Tetragonal LiAgAl2S4 from first principles

LiAgAl2S4 was modelled from LiAgAl2Se4 (I-4; itself a constructed crystal) by replacing Se by S.

How was it computed?
Structure relaxed by HSE06 in our DFT code. Also run on that structure: mBJ (VASP). Relaxed separately: r2SCAN (our DFT code) and the machine-learned potential PET-MAD-S 1.6.

Computing times, on virtual CPUs of a shared AMD EPYC server
Method | k-points | One run
HSE06 (our DFT code) | 6×6×6 | 43 s on 4 CPUs
r2SCAN (our DFT code) | 6×6×6 | 40 s on 1 CPU
mBJ (VASP) | 6×6×6 | not given
MGGAC (VASP) | 6×6×6 | not given
HSEsol (our DFT code) | 3×3×3 | 36 s on 1 CPU
PET-MAD-S 1.6 | n/a | under 1 s on 1 CPU
One run is the wall time to compute the 8-atom cell from scratch, at fixed geometry with those k-points, plus any analysis of its bands, orbitals and charges, which differs between methods. Semilocal runs correct the energies, forces and stresses of HSEsol (our DFT code) for a coarse k-mesh, and a single run's time leaves them out.

The formation energy's elemental references include the S8 molecule.

What does the calculation predict?
Band gap (eV): HSE06 gives 3.90, r2SCAN gives 3.28, mBJ gives 3.75
Formation energy (eV/atom): HSE06 gives −1.171, r2SCAN gives −1.216, PET-MAD-S 1.6 gives −1.216
Volume per atom (Å³): HSE06 gives 20.60, r2SCAN gives 20.53, PET-MAD-S 1.6 gives 20.61
Bulk modulus (GPa): PET-MAD-S 1.6 gives 54
Harmonic-mean electron mass (m_e): r2SCAN gives 0.300, mBJ gives 0.342
Harmonic-mean hole mass (m_e): r2SCAN gives 1.59, mBJ gives 2.04
Shear modulus (GPa): PET-MAD-S 1.6 gives 22

In HSE06 the gap is indirect. MGGAC in the program VASP disagrees on the harmonic-mean electron mass, giving 0.476 m_e.

What is known of its stability?
At 0 K, HSE06 finds no imaginary vibration at the zone centre.

Where are the atoms?
The crystal is tetragonal (I-4). Its primitive cell in POSCAR format:
LiAgAl2S4
1.0
-2.8293 2.8293 5.1476
2.8293 -2.8293 5.1476
2.8293 2.8293 -5.1476
Li Al S Ag
1 2 4 1
Direct
0 0 0
0.5 0.5 0
0.75 0.25 0.5
0.4079 0.8785 0.0457
0.1215 0.1672 0.5294
0.8328 0.3622 0.9543
0.6378 0.5921 0.4706
0.25 0.75 0.5

Li has 4 S at 2.46 Å; Al has 4 S at 2.26 Å; Ag has 4 S at 2.56 Å.